Relaxed surfaces of Pd16B3 (C2/c)

Miller indices refer to the conventional cell with roughly a = 16.2 Å, b = 8.1 Å, c = 9.0 Å, beta = 116.7°. A slab's termination, or an adsorbate's site, needn't be the most stable one. Unless it was free, the lattice is the bulk crystal's, which may come from another functional.

A (001) slab with B2Pd8 beyond the crystal's formula (8 B and 40 Pd atoms), relaxed in r2SCAN:
48
Lattice="8.1084 0 0 4.0542 8.1013 0 0 0 22.4322" pbc="T T F"
Pd 3.044 1.016 7.185
Pd 7.036 1.043 7.196
B 0.939 1.097 7.209
Pd 9.128 3.092 7.218
Pd 3.086 5.048 7.158
Pd 7.064 5.019 7.207
B 7.162 7.028 7.215
Pd 5.072 7.121 7.196
Pd 9.167 7.063 7.209
Pd 5.059 3.027 7.307
Pd 5.064 0.997 9.161
Pd 3.039 2.995 9.2
Pd 7.096 3.047 9.163
B 3.039 5.061 9.172
Pd 5.109 5.077 9.201
Pd 9.085 5.067 9.194
Pd 11.148 7.132 9.185
Pd 0.997 1.026 9.265
Pd 7.095 7.091 9.268
Pd 2.97 1.008 11.223
B 5.002 0.959 11.222
Pd 7.115 1.002 11.23
Pd 5.048 3.066 11.202
B 7.161 3.109 11.21
Pd 9.193 3.059 11.209
Pd 7.09 5.139 11.221
Pd 9.126 7.03 11.211
Pd 5.053 7.09 11.181
Pd 3.056 5.079 11.251
Pd 1.015 1.072 13.232
Pd 3.057 3.042 13.167
Pd 5.069 5.037 13.248
Pd 9.122 5.078 13.164
Pd 7.132 7.102 13.238
Pd 11.108 7.092 13.231
Pd 5.067 1.021 13.27
Pd 7.099 3.07 13.271
B 5.07 7.108 13.26
Pd 7.104 1.041 15.125
Pd 3.034 0.976 15.214
B 3.115 2.971 15.223
Pd 5.127 3.025 15.236
Pd 9.118 3.052 15.247
Pd 3.036 5.048 15.236
Pd 7.05 5.106 15.224
B 9.055 5.141 15.217
Pd 9.153 7.151 15.226
Pd 5.022 7.121 15.274

A (001) slab with BPd8 beyond the crystal's formula (10 B and 56 Pd atoms), relaxed in r2SCAN:
66
Lattice="8.1084 0 0 4.0542 8.1013 0 0 0 26.429" pbc="T T F"
Pd 11.186 7.057 7.147
Pd 0.993 1.029 7.208
B 3.036 1.007 7.221
Pd 5.08 1.015 7.2
Pd 3.052 3.047 7.212
Pd 9.09 5.026 7.153
Pd 7.068 7.069 7.206
Pd 7.065 3.046 7.27
Pd 5.083 5.034 7.276
Pd 7.091 1.08 9.176
Pd 5.061 3.024 9.162
Pd 9.114 2.969 9.187
Pd 3.065 5.034 9.189
B 9.055 5.003 9.166
Pd 7.019 5.052 9.199
Pd 5.137 7.094 9.192
Pd 9.097 7.114 9.161
B 11.212 7.15 9.155
Pd 3.041 1.015 9.283
Pd 0.997 1.014 11.165
Pd 5.077 0.976 11.209
Pd 2.998 3.043 11.213
B 5.068 3.039 11.219
Pd 7.131 3.039 11.21
Pd 5.069 5.101 11.217
Pd 9.118 5.069 11.231
Pd 7.104 7.078 11.168
Pd 11.154 7.101 11.226
Pd 3.04 5.073 13.148
Pd 3.064 1.038 13.207
Pd 7.021 1.024 13.221
B 0.947 1.082 13.21
Pd 9.118 3.113 13.216
Pd 7.099 5 13.213
B 7.162 7.031 13.219
Pd 5.044 7.074 13.222
Pd 9.196 7.088 13.208
Pd 5.069 3.04 13.281
Pd 5.063 1.012 15.203
Pd 3.04 3.012 15.212
Pd 7.099 3.044 15.198
B 3.041 5.074 15.21
Pd 5.11 5.07 15.216
Pd 9.085 5.074 15.219
Pd 11.139 7.136 15.22
Pd 1.004 1.035 15.261
Pd 7.111 7.099 15.264
Pd 5.068 7.098 17.146
Pd 2.971 1.019 17.237
Pd 5.044 3.079 17.24
Pd 9.198 3.061 17.23
Pd 7.103 5.144 17.242
B 5.005 0.963 17.274
Pd 7.12 0.999 17.268
B 7.162 3.11 17.263
Pd 3.048 5.088 17.267
Pd 9.126 7.033 17.253
Pd 1.04 1.044 19.223
Pd 3.026 3.078 19.153
Pd 5.056 5.066 19.217
Pd 9.152 5.067 19.159
B 5.072 7.106 19.208
Pd 7.115 7.084 19.221
Pd 11.137 7.097 19.229
Pd 5.031 1.056 19.282
Pd 7.127 3.087 19.276

A (001) slab with B2Pd16 beyond the crystal's formula (26 B and 144 Pd atoms), relaxed in r2SCAN:
170
Lattice="9.0592 0 0 1.8017 14.5022 0 0 0 30.4758" pbc="T T F"
Pd 3.222 0.488 7.22
Pd 0.448 1.421 7.212
Pd 6.775 2.264 7.227
Pd 4.053 3.212 7.231
B 5.894 4.103 7.224
Pd 7.723 5.011 7.245
Pd 2.214 6.775 7.178
Pd 3.202 9.45 7.228
Pd 9.478 10.378 7.221
B 2.251 11.22 7.224
Pd 4.084 12.236 7.194
Pd 10.449 13.13 7.21
Pd 7.698 13.999 7.157
B 3.208 14.15 7.214
Pd 1.35 4.095 7.32
Pd 4.996 5.936 7.264
Pd 8.56 7.688 7.323
Pd 5.922 8.593 7.327
Pd 6.787 11.285 7.312
Pd 7.735 0.481 9.178
Pd 4.974 1.395 9.193
Pd 2.278 2.273 9.166
Pd 8.586 3.177 9.169
Pd 3.189 4.958 9.215
Pd 9.45 5.876 9.223
B 2.249 6.79 9.195
Pd 6.795 6.8 9.233
Pd 4.11 7.714 9.212
Pd 1.342 8.64 9.207
Pd 7.713 9.499 9.189
Pd 4.977 10.412 9.167
Pd 8.628 12.195 9.191
Pd 5.85 13.119 9.195
B 7.694 14.045 9.172
Pd 5.896 4.1 9.286
Pd 2.272 11.32 9.273
Pd 3.174 14.071 9.267
Pd 3.226 0.395 11.214
Pd 0.45 1.34 11.223
B 2.357 2.235 11.212
Pd 6.742 2.235 11.219
Pd 4.143 3.203 11.227
B 8.522 3.217 11.22
Pd 1.372 4.112 11.214
Pd 7.658 5.056 11.232
Pd 4.979 5.905 11.17
Pd 8.645 7.644 11.225
Pd 5.888 8.578 11.224
Pd 3.111 9.484 11.224
B 7.79 9.491 11.23
B 4.902 10.45 11.215
Pd 9.574 10.46 11.227
Pd 6.803 11.363 11.211
Pd 4.041 12.297 11.223
Pd 10.405 13.159 11.159
Pd 2.27 6.798 11.273
Pd 7.707 14.048 11.251
Pd 7.69 0.493 13.224
Pd 4.993 1.361 13.182
Pd 5.911 4.05 13.23
Pd 3.148 4.971 13.224
B 4.991 5.898 13.23
Pd 9.515 5.883 13.189
Pd 6.834 6.819 13.24
Pd 4.062 7.744 13.229
Pd 1.356 8.619 13.182
Pd 2.283 11.307 13.225
Pd 8.577 12.227 13.223
Pd 5.89 13.138 13.183
B 10.419 13.151 13.225
Pd 3.205 14.069 13.222
Pd 2.283 2.265 13.268
Pd 8.61 3.179 13.272
Pd 7.711 9.523 13.279
Pd 4.981 10.428 13.268
Pd 3.152 0.469 15.243
Pd 0.463 1.356 15.184
B 5.02 1.45 15.234
Pd 6.865 2.298 15.244
Pd 4.06 3.24 15.235
Pd 1.394 4.014 15.238
Pd 7.648 4.957 15.241
B 9.493 5.805 15.243
Pd 2.296 6.795 15.227
Pd 8.586 7.718 15.249
Pd 5.892 8.613 15.183
B 1.388 8.707 15.233
Pd 3.233 9.556 15.235
Pd 9.487 10.499 15.238
Pd 6.821 11.272 15.241
Pd 4.017 12.215 15.232
B 5.862 13.063 15.242
Pd 7.73 14.043 15.232
Pd 4.989 5.9 15.293
Pd 10.419 13.156 15.292
Pd 5.9 4.084 17.208
Pd 3.171 4.99 17.196
Pd 6.819 6.769 17.247
Pd 4.048 7.694 17.235
B 5.89 8.615 17.246
Pd 4.97 10.462 17.246
Pd 2.272 11.333 17.204
Pd 8.598 12.247 17.208
Pd 7.676 0.444 17.253
B 0.462 1.362 17.251
Pd 4.991 1.375 17.292
Pd 2.304 2.286 17.253
Pd 8.598 3.206 17.25
Pd 9.525 5.894 17.294
Pd 1.367 8.63 17.287
Pd 7.733 9.541 17.251
Pd 5.888 13.151 17.293
Pd 3.191 14.02 17.252
Pd 3.174 0.464 19.225
Pd 1.307 4.052 19.249
B 3.091 5.021 19.245
Pd 8.611 7.714 19.202
Pd 3.224 9.456 19.243
Pd 6.739 11.31 19.249
Pd 0.476 1.354 19.317
Pd 6.84 2.216 19.253
Pd 4.078 3.149 19.264
B 5.98 4.062 19.26
Pd 7.77 5.028 19.252
Pd 4.994 5.934 19.252
Pd 2.236 6.868 19.25
Pd 5.902 8.608 19.306
Pd 9.51 10.401 19.262
B 2.359 11.296 19.256
Pd 4.14 12.277 19.257
B 8.524 12.277 19.264
Pd 10.432 13.172 19.253
Pd 7.656 14.118 19.262
Pd 7.707 0.442 21.209
Pd 8.61 3.192 21.203
Pd 4.086 7.712 21.242
Pd 4.985 10.412 21.189
B 3.187 0.468 21.304
Pd 5.032 1.393 21.28
Pd 2.253 2.317 21.284
Pd 5.905 4.101 21.309
Pd 3.168 5.013 21.287
Pd 9.539 5.872 21.269
Pd 6.771 6.798 21.264
B 8.633 7.722 21.281
Pd 1.431 8.636 21.253
Pd 7.693 9.554 21.261
Pd 2.295 11.335 21.306
Pd 8.603 12.24 21.309
Pd 5.907 13.117 21.283
Pd 3.146 14.032 21.298
Pd 4.959 5.92 23.148
Pd 4.095 3.228 23.164
Pd 7.679 5.062 23.248
Pd 2.322 6.825 23.153
Pd 5.885 8.576 23.212
Pd 3.159 9.501 23.23
Pd 9.532 10.417 23.155
Pd 6.829 11.301 23.245
Pd 4.106 12.248 23.249
B 7.674 0.362 23.262
Pd 3.183 0.513 23.318
Pd 0.433 1.382 23.265
Pd 6.797 2.276 23.282
B 8.631 3.292 23.252
Pd 1.403 4.135 23.255
Pd 8.667 7.738 23.298
B 4.987 10.41 23.252
Pd 10.433 13.091 23.264
Pd 7.659 14.024 23.256

A (001) slab with B4Pd14 beyond the crystal's formula (22 B and 110 Pd atoms), relaxed in r2SCAN:
132
Lattice="8.1084 0 0 0 16.2027 0 0 0 26.454" pbc="T T F"
Pd 1.044 11.201 7.144
Pd 7.088 1.083 7.229
Pd 1.045 2.96 7.222
Pd 5.022 3.006 7.183
B 0.952 4.958 7.233
Pd 7.053 5.005 7.239
Pd 3.04 5.052 7.228
Pd 1.035 7.039 7.198
Pd 5.105 7.049 7.215
B 3.109 7.138 7.216
Pd 5.039 11.159 7.219
Pd 2.986 13.198 7.228
B 4.986 13.16 7.226
Pd 7.08 13.218 7.218
Pd 1.063 15.24 7.224
Pd 5.059 15.234 7.193
B 7.162 15.294 7.227
Pd 3.046 1.004 7.33
Pd 3.045 9.144 7.25
Pd 7.104 7.12 9.118
Pd 0.975 9.07 9.144
Pd 5.134 9.119 9.105
B 0.997 11.128 9.148
Pd 7.047 11.133 9.141
Pd 1.006 1.019 9.199
Pd 5.072 0.967 9.232
Pd 3.001 3.033 9.229
B 5.07 3.028 9.201
Pd 7.132 3.023 9.224
Pd 5.085 5.096 9.208
Pd 3.074 11.143 9.196
Pd 1.011 13.211 9.195
Pd 3.044 15.192 9.19
Pd 0.997 5.051 9.282
Pd 3.057 7.098 9.269
Pd 5.059 13.185 9.278
Pd 7.106 15.218 9.284
Pd 3.065 1.037 11.242
B 0.948 1.077 11.249
Pd 1.012 3.106 11.25
Pd 7.092 5.001 11.227
Pd 3.054 5.059 11.165
B 7.161 7.027 11.178
Pd 1.081 7.09 11.207
Pd 5.052 7.077 11.208
Pd 2.966 9.133 11.169
Pd 7.119 9.141 11.172
B 4.993 9.182 11.151
Pd 1.001 11.148 11.226
Pd 5.073 11.208 11.199
Pd 3.035 13.106 11.223
Pd 7.107 13.156 11.161
B 3.108 15.134 11.249
Pd 0.993 15.173 11.245
Pd 7.022 1.029 11.259
Pd 5.067 3.04 11.282
Pd 5.139 15.19 11.254
Pd 5.058 1.012 13.231
Pd 3.044 3.008 13.245
Pd 7.096 3.049 13.215
Pd 0.983 5.07 13.227
B 3.042 5.07 13.227
Pd 5.106 5.07 13.227
Pd 3.044 7.133 13.209
Pd 7.096 7.092 13.239
Pd 1.011 9.119 13.152
Pd 5.058 9.129 13.223
Pd 3.038 11.144 13.155
Pd 7.097 11.111 13.202
Pd 1.05 13.172 13.227
Pd 5.033 13.172 13.227
B 7.093 13.172 13.227
Pd 1.011 1.022 13.302
Pd 3.038 15.2 13.299
Pd 7.097 15.233 13.252
Pd 1.081 3.051 15.247
Pd 5.052 3.064 15.246
Pd 7.092 5.14 15.227
Pd 1.012 7.035 15.204
Pd 5.067 7.101 15.172
B 0.948 9.064 15.205
Pd 3.065 9.104 15.212
Pd 7.022 9.112 15.195
Pd 0.993 11.171 15.209
B 3.108 11.21 15.204
Pd 5.139 11.154 15.2
Pd 3.035 13.238 15.231
Pd 1.001 15.196 15.228
Pd 2.966 1.008 15.285
B 4.993 0.959 15.303
Pd 7.119 0.999 15.282
B 7.161 3.114 15.276
Pd 3.054 5.082 15.289
Pd 7.107 13.188 15.293
Pd 5.073 15.135 15.255
Pd 3.057 3.043 17.185
Pd 5.085 5.045 17.246
Pd 0.997 5.09 17.172
Pd 3.001 7.108 17.224
Pd 7.132 7.118 17.23
Pd 5.072 9.174 17.222
Pd 7.106 11.126 17.17
Pd 5.059 13.158 17.176
Pd 5.134 1.022 17.349
Pd 0.975 1.071 17.31
Pd 7.104 3.021 17.336
B 5.07 7.113 17.253
Pd 1.006 9.122 17.255
Pd 3.044 11.152 17.264
Pd 1.011 13.132 17.259
B 0.997 15.215 17.306
Pd 3.074 15.2 17.258
Pd 7.047 15.21 17.313
Pd 3.046 9.137 19.124
Pd 3.045 0.997 19.204
B 3.109 3.003 19.238
Pd 5.105 3.092 19.239
Pd 3.04 5.089 19.226
Pd 7.053 5.136 19.215
B 0.952 5.183 19.221
Pd 1.045 7.181 19.232
Pd 7.088 9.058 19.225
B 7.162 11.049 19.227
Pd 1.063 11.104 19.23
Pd 2.986 13.145 19.226
Pd 7.08 13.125 19.236
B 4.986 13.184 19.228
Pd 5.039 15.184 19.235
Pd 1.035 3.102 19.256
Pd 5.022 7.135 19.271
Pd 5.059 11.109 19.261
Pd 1.044 15.142 19.31

A (001) slab with B2Pd14 beyond the crystal's formula (20 B and 110 Pd atoms), relaxed in r2SCAN:
130
Lattice="9.0592 0 0 1.8017 14.5022 0 0 0 26.429" pbc="T T F"
Pd 7.743 0.54 7.151
Pd 4.931 1.395 7.163
Pd 8.629 3.187 7.217
Pd 5.856 4.094 7.22
B 7.688 4.99 7.23
Pd 9.521 5.89 7.22
Pd 6.786 6.812 7.232
Pd 4.065 7.658 7.161
Pd 1.306 8.606 7.162
Pd 5.003 10.409 7.238
Pd 2.284 11.32 7.212
B 4.07 12.243 7.247
Pd 5.858 13.167 7.228
Pd 3.164 14.088 7.225
Pd 2.252 2.307 7.288
Pd 3.149 4.961 7.294
Pd 7.649 9.452 7.299
Pd 9.442 10.526 9.115
Pd 6.822 11.356 9.113
Pd 10.44 13.076 9.141
Pd 7.698 14.001 9.138
Pd 3.114 0.436 9.201
B 7.792 0.416 9.151
Pd 0.518 1.401 9.202
B 4.912 1.383 9.176
Pd 6.805 2.303 9.181
Pd 4.031 3.228 9.217
Pd 1.345 4.089 9.18
Pd 5.004 5.828 9.208
Pd 2.233 6.775 9.203
B 4.138 7.668 9.169
Pd 8.539 7.672 9.209
Pd 5.927 8.64 9.212
B 1.246 8.681 9.173
Pd 3.166 9.551 9.176
Pd 7.698 4.982 9.296
Pd 4.075 12.241 9.304
Pd 7.708 0.443 11.222
Pd 4.993 1.354 11.239
Pd 2.284 2.23 11.229
Pd 8.576 3.145 11.224
B 1.357 4.076 11.232
Pd 5.879 4.063 11.174
Pd 3.2 5 11.226
Pd 9.492 5.931 11.228
Pd 6.781 6.813 11.169
Pd 4.079 7.71 11.24
Pd 1.35 8.631 11.23
Pd 7.72 9.501 11.192
Pd 4.952 10.408 11.204
Pd 2.233 11.324 11.155
B 6.788 11.337 11.174
Pd 8.638 12.261 11.179
Pd 5.882 13.19 11.2
Pd 3.147 14.058 11.17
Pd 2.264 6.809 13.141
Pd 3.244 0.475 13.222
Pd 0.429 1.419 13.224
Pd 6.823 2.189 13.214
Pd 4.024 3.131 13.218
B 5.868 3.987 13.221
Pd 7.729 4.978 13.208
Pd 4.957 5.903 13.221
B 6.817 6.894 13.208
Pd 8.661 7.751 13.211
Pd 5.863 8.692 13.215
Pd 3.197 9.463 13.205
Pd 9.441 10.407 13.207
B 2.23 11.251 13.213
Pd 4.106 12.226 13.203
Pd 10.381 13.158 13.226
Pd 7.698 14.041 13.174
B 3.198 14.133 13.216
Pd 1.363 4.073 13.288
Pd 6.789 11.343 13.255
Pd 7.733 0.474 15.225
Pd 4.966 1.38 15.237
Pd 2.276 2.251 15.199
Pd 8.607 3.172 15.189
Pd 3.194 4.951 15.201
Pd 9.485 5.881 15.203
B 2.27 6.806 15.197
Pd 4.109 7.737 15.205
Pd 1.343 8.652 15.2
Pd 7.692 9.527 15.19
Pd 4.978 10.439 15.207
Pd 8.606 12.194 15.229
Pd 5.905 4.069 15.26
Pd 6.807 6.818 15.255
Pd 2.281 11.326 15.259
Pd 5.85 13.123 15.25
B 7.699 14.047 15.255
Pd 3.195 14.06 15.274
Pd 4.987 5.9 17.133
Pd 10.412 13.143 17.125
Pd 6.759 2.242 17.217
Pd 4.147 3.21 17.22
Pd 1.393 4.107 17.226
Pd 7.682 5.054 17.221
Pd 2.281 6.792 17.249
Pd 8.654 7.654 17.212
Pd 5.881 8.579 17.248
Pd 3.109 9.481 17.227
Pd 9.572 10.446 17.228
Pd 3.244 0.355 17.314
Pd 0.46 1.33 17.253
B 2.38 2.201 17.256
B 8.547 3.213 17.26
B 7.773 9.499 17.253
B 4.894 10.466 17.278
Pd 6.789 11.383 17.291
Pd 4.047 12.308 17.288
Pd 7.665 14.028 17.316
Pd 5.037 1.43 19.13
Pd 9.537 5.921 19.135
Pd 1.375 8.575 19.141
Pd 7.682 0.473 19.191
Pd 5.899 4.07 19.197
Pd 3.164 4.992 19.209
B 4.997 5.892 19.199
Pd 6.829 6.787 19.209
Pd 4.057 7.695 19.212
Pd 2.264 11.296 19.204
Pd 8.629 12.217 19.201
B 10.417 13.141 19.182
Pd 3.144 14.064 19.217
Pd 2.32 2.276 19.267
Pd 8.621 3.224 19.268
Pd 7.754 9.486 19.266
Pd 4.942 10.342 19.278

A (001) slab with B2Pd12 beyond the crystal's formula (20 B and 108 Pd atoms), relaxed in r2SCAN:
128
Lattice="8.1084 0 0 0 16.2027 0 0 0 26.429" pbc="T T F"
Pd 1.108 5.148 7.124
Pd 3.022 7.254 7.145
Pd 5.025 0.903 7.246
Pd 7.163 7.189 7.219
Pd 1.043 9.227 7.242
Pd 5.064 9.208 7.229
Pd 7.114 11.23 7.241
Pd 5.032 13.111 7.203
Pd 3.008 15.061 7.243
Pd 7.116 15.091 7.191
Pd 0.992 0.893 7.254
B 3.006 0.893 7.266
Pd 2.984 2.936 7.264
B 7.108 9.206 7.254
Pd 3.02 11.177 7.313
Pd 1.038 13.119 7.312
Pd 5.108 3.068 9.046
Pd 7.066 1.107 9.128
Pd 0.956 2.982 9.11
B 0.937 5.015 9.113
Pd 3.103 5.051 9.111
Pd 7.009 5.06 9.074
Pd 5.166 7.104 9.117
B 3.138 7.15 9.142
Pd 1.009 7.139 9.182
Pd 3.051 9.203 9.223
Pd 5.073 11.074 9.248
Pd 1.009 11.152 9.232
B 5.011 13.095 9.227
Pd 1.072 15.154 9.244
Pd 5.041 15.193 9.219
B 7.151 15.278 9.199
Pd 3.03 0.983 9.322
Pd 7.104 9.152 9.316
Pd 2.973 13.133 9.274
Pd 7.122 13.138 9.257
Pd 0.97 1.024 11.13
B 5.047 3.042 11.094
Pd 2.991 3.058 11.134
Pd 7.121 3.054 11.13
Pd 5.076 5.111 11.122
Pd 7.099 7.067 11.136
Pd 5.085 0.985 11.189
Pd 1.005 5.073 11.167
Pd 3.062 7.108 11.208
Pd 1.026 9.082 11.239
Pd 5.061 9.107 11.191
Pd 3.046 15.163 11.206
B 1.019 11.141 11.291
Pd 3.082 11.14 11.273
Pd 7.058 11.153 11.28
Pd 1.012 13.2 11.293
Pd 5.075 13.16 11.298
Pd 7.103 15.189 11.265
Pd 3.043 5.07 13.081
Pd 3.061 1.037 13.166
Pd 7.021 1.028 13.197
B 0.946 1.082 13.172
Pd 5.067 3.045 13.183
Pd 1.003 3.115 13.152
Pd 7.092 5.001 13.153
B 7.162 7.033 13.191
Pd 1.087 7.086 13.181
Pd 5.046 7.072 13.201
Pd 2.967 9.128 13.248
Pd 7.116 9.142 13.228
B 5.001 9.182 13.238
Pd 7.095 13.169 13.246
Pd 5.142 15.186 13.232
Pd 1.011 11.144 13.348
Pd 5.071 11.213 13.276
Pd 3.051 13.099 13.277
B 3.108 15.132 13.257
Pd 0.994 15.177 13.263
Pd 3.042 3.014 15.136
Pd 7.088 3.054 15.131
B 3.035 5.074 15.138
Pd 5.105 5.061 15.149
Pd 5.059 1.025 15.164
Pd 1.008 1.051 15.223
Pd 0.972 5.075 15.156
Pd 3.028 7.132 15.19
Pd 7.102 7.108 15.238
Pd 0.992 9.106 15.221
Pd 7.077 15.23 15.24
Pd 5.064 9.147 15.293
Pd 3.05 11.141 15.262
Pd 7.086 11.103 15.307
Pd 1.063 13.156 15.295
Pd 5.042 13.16 15.299
B 7.116 13.172 15.335
Pd 3.084 15.19 15.299
Pd 5.058 7.062 17.113
Pd 1.024 15.231 17.107
B 5.012 0.937 17.23
Pd 7.122 1.021 17.21
Pd 2.982 1.06 17.185
Pd 1.081 3.081 17.155
Pd 5.04 3.076 17.172
B 7.152 3.119 17.202
Pd 3.045 5.062 17.197
Pd 7.09 5.14 17.181
Pd 1.003 7.011 17.206
Pd 3.045 9.075 17.247
B 0.916 9.064 17.287
Pd 6.997 9.11 17.312
Pd 0.952 11.163 17.318
B 3.117 11.199 17.316
Pd 3.099 13.232 17.319
Pd 5.096 15.107 17.301
Pd 5.153 11.154 17.355
Pd 7.054 13.146 17.383
Pd 3.016 3.095 19.117
Pd 1.034 5.037 19.116
Pd 5.047 1.123 19.238
Pd 1.047 1.153 19.186
Pd 7.131 3.103 19.226
Pd 5.049 4.985 19.188
Pd 3.011 6.987 19.187
B 5.055 7.008 19.175
Pd 7.099 7.006 19.2
Pd 4.999 9.025 19.21
Pd 1.07 13.278 19.165
B 1.048 15.321 19.163
Pd 3.062 15.321 19.175
Pd 7.138 15.312 19.183
Pd 1.032 8.96 19.284
Pd 2.946 11.066 19.305

A (001) slab with Pd8 beyond the crystal's formula (9 B and 56 Pd atoms), relaxed in r2SCAN:
65
Lattice="8.1084 0 0 4.0542 8.1013 0 0 0 26.454" pbc="T T F"
Pd 5.065 2.983 7.173
Pd 9.119 3.024 7.241
Pd 7.077 5.068 7.241
B 9.118 5.072 7.233
Pd 3.018 0.994 7.321
Pd 7.109 0.973 7.326
Pd 3.051 5.085 7.267
Pd 5.043 7.11 7.331
Pd 9.13 7.117 7.251
Pd 0.996 1.021 9.187
Pd 5.074 0.952 9.215
Pd 3 3.036 9.204
B 5.064 3.021 9.187
Pd 7.128 3.042 9.203
Pd 5.063 5.097 9.2
Pd 7.091 7.077 9.174
Pd 11.151 7.09 9.229
Pd 9.13 5.079 9.292
Pd 3.062 1.037 11.213
Pd 7.02 1.022 11.216
B 0.944 1.079 11.228
Pd 9.121 3.108 11.232
Pd 7.09 4.997 11.222
Pd 3.056 5.066 11.164
B 7.162 7.031 11.215
Pd 5.041 7.073 11.217
Pd 9.199 7.082 11.226
Pd 5.062 3.048 11.263
Pd 5.06 1.015 13.176
Pd 3.043 3.009 13.22
Pd 7.094 3.044 13.184
B 3.042 5.07 13.227
Pd 5.108 5.07 13.227
Pd 9.088 5.07 13.227
Pd 11.151 7.131 13.234
Pd 1.005 1.024 13.278
Pd 7.094 7.097 13.27
Pd 2.965 1.018 15.238
B 4.998 0.961 15.226
Pd 7.116 1.002 15.241
Pd 5.041 3.068 15.237
B 7.162 3.11 15.239
Pd 9.199 3.059 15.228
Pd 7.09 5.144 15.232
Pd 9.121 7.033 15.222
Pd 5.062 7.093 15.191
Pd 3.056 5.075 15.29
Pd 1.019 1.088 17.239
Pd 3.043 3.051 17.225
Pd 9.13 5.062 17.162
Pd 11.109 7.105 17.25
Pd 5.05 1.019 17.267
Pd 7.091 3.064 17.28
Pd 5.063 5.044 17.254
B 5.064 7.12 17.267
Pd 7.128 7.099 17.251
Pd 7.072 1.045 19.133
Pd 3.055 1.067 19.128
Pd 5.043 3.031 19.123
Pd 9.13 3.023 19.203
Pd 3.051 5.056 19.187
Pd 7.077 5.073 19.213
B 9.118 5.069 19.221
Pd 9.119 7.117 19.213
Pd 5.065 7.158 19.28

A (001) slab with B2Pd6 beyond the crystal's formula (11 B and 54 Pd atoms), relaxed in r2SCAN:
65
Lattice="8.1084 0 0 4.0542 8.1013 0 0 0 26.454" pbc="T T F"
Pd 9.114 3.021 7.236
Pd 5.089 3.083 7.172
B 9.05 5.013 7.247
Pd 3.033 5.077 7.245
Pd 5.1 7.076 7.239
Pd 9.139 7.084 7.211
B 11.214 7.161 7.239
Pd 7.098 1.062 7.26
Pd 7.049 5.063 7.263
Pd 1.065 1.017 9.145
Pd 7.102 7.144 9.144
Pd 5.038 0.967 9.18
Pd 2.995 3.015 9.173
B 5.054 3.022 9.178
Pd 7.13 3.026 9.224
Pd 5.077 5.102 9.221
Pd 9.105 5.071 9.296
Pd 11.163 7.112 9.291
Pd 3.064 1.042 11.207
Pd 7.017 1.032 11.216
B 0.937 1.078 11.191
Pd 9.125 3.104 11.226
Pd 3.053 5.048 11.164
Pd 7.089 5.004 11.23
B 7.161 7.029 11.202
Pd 5.051 7.074 11.229
Pd 9.189 7.093 11.233
Pd 5.059 3.04 11.257
Pd 5.061 1.016 13.198
Pd 3.042 3.009 13.226
Pd 7.095 3.047 13.192
B 3.04 5.07 13.227
Pd 5.103 5.07 13.227
Pd 9.089 5.07 13.227
Pd 11.151 7.132 13.228
Pd 1.007 1.024 13.256
Pd 7.095 7.094 13.262
Pd 2.963 1.008 15.238
Pd 7.118 0.998 15.247
Pd 9.189 3.048 15.221
Pd 5.051 3.067 15.225
Pd 7.089 5.137 15.224
Pd 9.125 7.037 15.228
Pd 5.059 7.101 15.197
B 4.991 0.962 15.263
B 7.161 3.112 15.252
Pd 3.053 5.093 15.29
Pd 3.055 3.029 17.163
Pd 5.077 5.039 17.233
Pd 9.105 5.07 17.158
Pd 7.13 7.115 17.23
Pd 5.119 1.023 17.309
Pd 0.984 1.072 17.274
Pd 7.102 2.997 17.31
B 5.054 7.119 17.276
Pd 11.104 7.126 17.281
Pd 3.044 0.978 19.194
B 3.106 2.98 19.215
Pd 5.1 3.065 19.215
Pd 9.139 3.057 19.243
Pd 3.033 5.064 19.209
Pd 7.049 5.077 19.191
B 9.05 5.128 19.207
Pd 9.114 7.12 19.218
Pd 5.089 7.057 19.282
